Relaxed surfaces of SnTl6Br8 (Fm-3m)

Miller indices refer to the conventional cell with roughly a = 13.0 Å. A slab's termination, or an adsorbate's site, needn't be the most stable one. Unless it was free, the lattice is the bulk crystal's, which may come from another functional.

A (100) slab (16 Br, 2 Sn and 12 Tl atoms), relaxed in r2SCAN+rVV10 with the first 15 atoms held:
30
Lattice="9.3062 0 0 0 9.3062 0 0 0 24.552" pbc="T T F"
Tl 4.653 0 10.772
Br 2.525 2.525 10.772
Br 6.781 2.525 10.772
Tl 0 4.653 10.772
Sn 4.653 4.653 10.772
Br 2.525 6.781 10.772
Br 6.781 6.781 10.772
Br 4.653 4.653 13.78
Br 4.653 0 14.062
Tl 2.327 2.327 14.062
Tl 6.98 2.327 14.062
Br 0 4.653 14.062
Tl 2.327 6.98 14.062
Tl 6.98 6.98 14.062
Br 0 0 14.343
Br 4.653 0 7.599
Tl 2.235 2.235 7.64
Tl 7.071 2.235 7.64
Br 0 4.653 7.599
Tl 2.235 7.071 7.64
Tl 7.071 7.071 7.64
Br 4.653 4.653 7.851
Br 0 0 8.269
Sn 0 0 17.166
Br 2.096 2.096 17.195
Br 7.21 2.096 17.195
Br 2.096 7.21 17.195
Br 7.21 7.21 17.195
Tl 4.653 0 17.282
Tl 0 4.653 17.282

A (110) slab (24 Br, 3 Sn and 18 Tl atoms), relaxed in r2SCAN+rVV10:
45
Lattice="9.3062 0 0 0 13.161 0 0 0 28.3593" pbc="T T F"
Tl 2.196 3.015 7.421
Tl 7.11 10.146 7.421
Br 1.977 0.003 7.652
Br 7.329 13.158 7.652
Br 0.034 3.01 9.548
Br 4.497 3.317 9.47
Br 4.809 9.844 9.47
Br 9.272 10.151 9.548
Sn 0 0 9.649
Tl 4.653 0 9.646
Tl 4.653 6.58 9.726
Tl 6.942 3.252 11.794
Tl 2.364 9.909 11.794
Br 6.95 0.092 11.914
Tl 2.336 3.13 11.927
Tl 6.97 10.031 11.927
Br 2.356 13.069 11.914
Br 2.555 6.528 12.02
Br 6.751 6.633 12.02
Tl 0 0 14.18
Br 0 3.322 14.18
Br 4.653 3.598 14.18
Tl 0 6.58 14.18
Sn 4.653 6.58 14.18
Br 4.653 9.563 14.18
Br 0 9.839 14.18
Br 6.751 6.528 16.339
Br 2.555 6.633 16.339
Br 2.356 0.092 16.446
Tl 6.97 3.13 16.432
Tl 2.336 10.031 16.432
Br 6.95 13.069 16.446
Tl 2.364 3.252 16.565
Tl 6.942 9.909 16.565
Tl 4.653 6.58 18.633
Sn 0 0 18.711
Tl 4.653 0 18.713
Br 9.272 3.01 18.811
Br 0.034 10.151 18.811
Br 4.809 3.317 18.89
Br 4.497 9.844 18.89
Br 7.329 0.003 20.708
Br 1.977 13.158 20.708
Tl 7.11 3.015 20.939
Tl 2.196 10.146 20.939

A (100) slab (32 Br, 4 Sn and 24 Tl atoms), relaxed in r2SCAN+rVV10 with the first 16 atoms held:
60
Lattice="9.3062 0 0 0 18.6124 0 0 0 27.561" pbc="T T F"
Br 4.653 4.653 13.78
Br 4.653 13.959 13.78
Br 4.653 0 14.062
Tl 2.327 2.327 14.062
Tl 6.98 2.327 14.062
Br 0 4.653 14.062
Tl 2.327 6.98 14.062
Tl 6.98 6.98 14.062
Br 4.653 9.306 14.062
Tl 2.327 11.633 14.062
Tl 6.98 11.633 14.062
Br 0 13.959 14.062
Tl 2.327 16.286 14.062
Tl 6.98 16.286 14.062
Br 0 0 14.343
Br 0 9.306 14.343
Tl 2.242 2.214 7.479
Tl 7.064 2.214 7.479
Tl 2.379 6.895 7.517
Tl 6.927 6.895 7.517
Tl 2.379 11.717 7.517
Tl 6.927 11.717 7.517
Tl 2.242 16.398 7.479
Tl 7.064 16.398 7.479
Br 4.653 0 7.589
Br 0 4.634 7.568
Br 4.653 9.306 7.559
Br 0 13.979 7.568
Br 4.653 4.771 7.684
Br 4.653 13.842 7.684
Br 0 0 8.116
Br 2.635 2.626 10.525
Br 6.671 2.626 10.525
Br 2.422 6.862 10.539
Br 6.884 6.862 10.539
Br 2.422 11.75 10.539
Br 6.884 11.75 10.539
Br 2.635 15.986 10.525
Br 6.671 15.986 10.525
Tl 0 4.625 10.845
Sn 4.653 4.696 10.824
Tl 4.653 9.306 10.814
Sn 4.653 13.916 10.824
Tl 0 13.988 10.845
Tl 4.653 0 10.869
Br 2.189 2.181 17.138
Br 7.118 2.181 17.138
Br 2.096 7.217 17.095
Br 7.211 7.217 17.095
Br 2.096 11.396 17.095
Br 7.211 11.396 17.095
Br 2.189 16.431 17.138
Br 7.118 16.431 17.138
Sn 0 9.306 17.169
Tl 4.653 9.306 17.343
Tl 0 4.462 17.415
Tl 0 14.151 17.415
Tl 4.653 0 17.455
Sn 0 0 17.572
Br 0 0 20.172

A (111) slab (32 Br, 4 Sn and 24 Tl atoms), relaxed in r2SCAN+rVV10 with the first 22 atoms held:
60
Lattice="9.3062 0 0 0 16.1188 0 0 0 29.597" pbc="T T F"
Br 2.128 1.228 12.736
Br 7.179 1.228 12.736
Br 4.653 5.603 12.736
Br 2.525 9.288 12.736
Br 6.781 9.288 12.736
Br 0 13.662 12.736
Br 0 5.373 12.899
Br 4.653 13.432 12.899
Tl 0 2.686 14.798
Tl 2.327 6.716 14.798
Tl 6.98 6.716 14.798
Tl 4.653 10.746 14.798
Tl 2.327 14.776 14.798
Tl 6.98 14.776 14.798
Br 0 0 16.698
Br 4.653 8.059 16.698
Br 2.128 4.145 16.861
Br 7.179 4.145 16.861
Br 0 7.83 16.861
Br 2.525 12.204 16.861
Br 6.781 12.204 16.861
Br 4.653 15.889 16.861
Tl 2.183 1.43 7.48
Tl 4.646 5.521 7.473
Tl 9.207 13.38 7.492
Br 4.516 2.742 8.981
Br 0.007 10.895 9.099
Br 2.128 14.926 9.129
Br 2.551 6.808 9.214
Br 6.749 6.793 9.216
Br 0.024 2.445 9.291
Br 4.641 10.461 9.286
Br 7.222 14.899 9.264
Tl 9.303 8.148 10.874
Sn 4.647 8.181 10.916
Tl 6.936 4.082 11.01
Tl 2.37 12.018 10.972
Tl 6.941 12.022 10.98
Tl 4.667 16.108 11.004
Sn 9.25 0.002 11.07
Tl 2.333 4.097 11.088
Tl 4.653 5.427 18.491
Sn 0.002 5.455 18.496
Tl 2.373 1.226 18.616
Tl 6.944 1.249 18.584
Tl 6.952 9.488 18.608
Tl 0.011 13.404 18.629
Sn 4.573 13.456 18.715
Tl 2.281 9.527 18.752
Br 2.123 6.535 20.333
Br 7.186 6.535 20.336
Br 2.566 14.662 20.291
Br 9.296 2.886 20.446
Br 4.682 11.03 20.425
Br 6.762 14.658 20.389
Br 9.175 10.798 20.509
Br 4.668 2.833 20.607
Tl 2.299 4.111 22.097
Tl 7.013 4.134 22.113
Tl 7.002 12.144 22.127

A (210) slab (32 Br, 4 Sn and 24 Tl atoms), relaxed in r2SCAN+rVV10 with the first 28 atoms held:
60
Lattice="13.161 0 0 -6.5805 14.7144 0 0 0 25.0775" pbc="T T F"
Br 3.572 2.943 10.394
Sn 6.58 2.943 10.394
Br 9.589 2.943 10.394
Tl -3.29 10.3 10.394
Tl 3.29 10.3 10.394
Br 0 10.174 10.646
Br 6.58 5.634 11.74
Tl 3.29 5.886 11.866
Tl 9.871 5.886 11.866
Br -3.29 13.243 11.866
Tl 0 13.243 11.866
Br 3.29 13.243 11.866
Tl 6.58 13.243 11.866
Br 0 6.137 11.992
Br 6.58 1.597 13.086
Tl 3.29 1.471 13.337
Tl 9.871 1.471 13.337
Br -3.009 8.829 13.337
Sn 0 8.829 13.337
Br 3.009 8.829 13.337
Br 0 1.346 13.589
Br 0 11.52 14.683
Tl 0 4.414 14.809
Br 3.29 4.414 14.809
Tl 6.58 4.414 14.809
Br 9.871 4.414 14.809
Tl -3.29 11.772 14.809
Tl 3.29 11.772 14.809
Sn 6.58 11.768 7.536
Tl 3.03 4.347 7.662
Tl 10.131 4.347 7.662
Br -3.662 11.798 7.664
Br 3.662 11.798 7.664
Br 6.58 4.252 7.802
Br 0 4.225 8.397
Br 6.58 14.237 8.6
Tl 6.58 7.141 8.94
Br 3.297 7.165 8.932
Br 9.864 7.165 8.932
Tl 0 7.264 8.935
Tl -3.208 14.622 8.933
Tl 3.208 14.622 8.933
Br 6.58 0.238 9.119
Br 6.58 10.522 9.989
Br 6.58 11.818 14.675
Br 6.58 7.714 15.857
Sn 0 0.118 16.133
Br 0 7.562 16.058
Br 2.962 0.127 16.227
Br 10.199 0.127 16.227
Tl 3.435 7.482 16.204
Tl 9.726 7.482 16.204
Br 6.58 2.352 17.177
Br 0 2.529 17.437
Tl 6.58 10.311 17.425
Tl 3.589 2.827 17.562
Tl 9.572 2.827 17.562
Br -3.273 10.268 17.564
Tl 0 10.332 17.587
Br 3.273 10.268 17.564

A (311) slab (24 Br, 3 Sn and 18 Tl atoms), relaxed in r2SCAN+rVV10 with the first 17 atoms held:
45
Lattice="9.3062 0 0 -4.6531 15.4326 0 0 0 26.0501" pbc="T T F"
Br 4.653 9.821 10.914
Br 0 9.701 11.168
Tl 0 4.209 11.906
Tl -2.327 11.925 11.906
Tl 2.327 11.925 11.906
Br 4.653 14.15 12.643
Br 0 14.03 12.898
Br 2.128 6.493 12.983
Br 7.179 6.493 12.983
Tl 2.327 0.701 13.89
Tl 6.98 0.701 13.89
Sn 0 8.418 13.89
Tl 4.653 8.418 13.89
Br -2.128 10.342 14.797
Br 2.128 10.342 14.797
Br 0 2.806 14.882
Br 4.653 2.686 15.136
Br 0 1.423 7.345
Tl 2.345 3.573 8.007
Tl 6.961 3.573 8.007
Tl 4.653 11.49 8.203
Br 0 5.464 8.866
Br -2.612 13.568 8.998
Br 2.612 13.568 8.998
Br 4.653 5.428 9.479
Sn 0 0.142 9.866
Tl 2.368 7.537 10.057
Tl 6.938 7.537 10.057
Tl 0 15.353 10.077
Br 2.247 2.078 10.663
Br 7.059 2.078 10.663
Tl 2.326 4.952 15.996
Tl 6.98 4.952 15.996
Tl 0 12.78 16.06
Br 4.653 7.026 16.697
Br 0 7.343 16.695
Br -2.33 14.883 16.66
Br 2.33 14.883 16.66
Sn 4.653 1.492 17.709
Tl 0 1.314 17.818
Tl -2.311 9.283 17.783
Tl 2.311 9.283 17.783
Br 2.678 3.217 18.566
Br 6.628 3.217 18.566
Br 0 11.037 18.66

A (211) slab (32 Br, 4 Sn and 24 Tl atoms), relaxed in r2SCAN+rVV10 with the first 22 atoms held:
60
Lattice="9.3062 0 0 0 22.7955 0 0 0 25.1459" pbc="T T F"
Br 0 21.058 11
Tl 0 3.799 11.23
Br 4.653 9.498 11.23
Tl 0 15.197 11.23
Sn 4.653 15.197 11.23
Br 4.653 20.896 11.23
Br 0 9.336 11.459
Br 2.525 16.934 12.458
Br 6.781 16.934 12.458
Tl 2.327 0 12.573
Tl 6.98 0 12.573
Tl 2.327 11.398 12.573
Tl 6.98 11.398 12.573
Br 2.128 5.861 12.688
Br 7.179 5.861 12.688
Br 4.653 13.46 13.687
Br 0 1.9 13.916
Sn 0 7.598 13.916
Tl 4.653 7.598 13.916
Br 0 13.297 13.916
Tl 4.653 18.996 13.916
Br 4.653 1.737 14.146
Tl 2.3 15.383 7.351
Br 1.942 21.162 7.522
Br 7.232 21.145 7.564
Tl 6.618 3.872 7.669
Br 9.082 5.548 8.546
Br 0.145 16.964 8.624
Tl 4.59 0.051 8.685
Sn 0.009 22.683 8.696
Tl 4.739 11.421 8.818
Br 4.597 16.812 8.767
Br 4.712 5.451 9.348
Tl 7.007 18.933 9.735
Tl 2.248 7.233 9.84
Br 2.544 13.376 9.823
Tl 6.979 7.459 9.908
Tl 2.35 19.006 9.876
Br 2.17 1.73 9.951
Br 6.911 1.974 9.999
Br 6.726 13.356 9.999
Br 2.073 9.439 15.147
Br 2.258 20.821 15.147
Tl 2.326 15.337 15.238
Br 6.823 21.065 15.195
Tl 7.004 3.789 15.27
Br 7.197 9.42 15.322
Tl 6.901 15.562 15.306
Tl 2.354 3.863 15.411
Br 0.059 17.344 15.798
Tl 0.086 11.374 16.328
Sn 4.662 0.113 16.449
Br 9.251 5.983 16.379
Br 4.798 5.832 16.522
Tl 9.243 22.744 16.461
Br 4.429 17.248 16.6
Tl 1.965 18.924 17.477
Br 2.579 1.65 17.582
Br 6.595 1.633 17.624
Tl 6.953 7.412 17.794
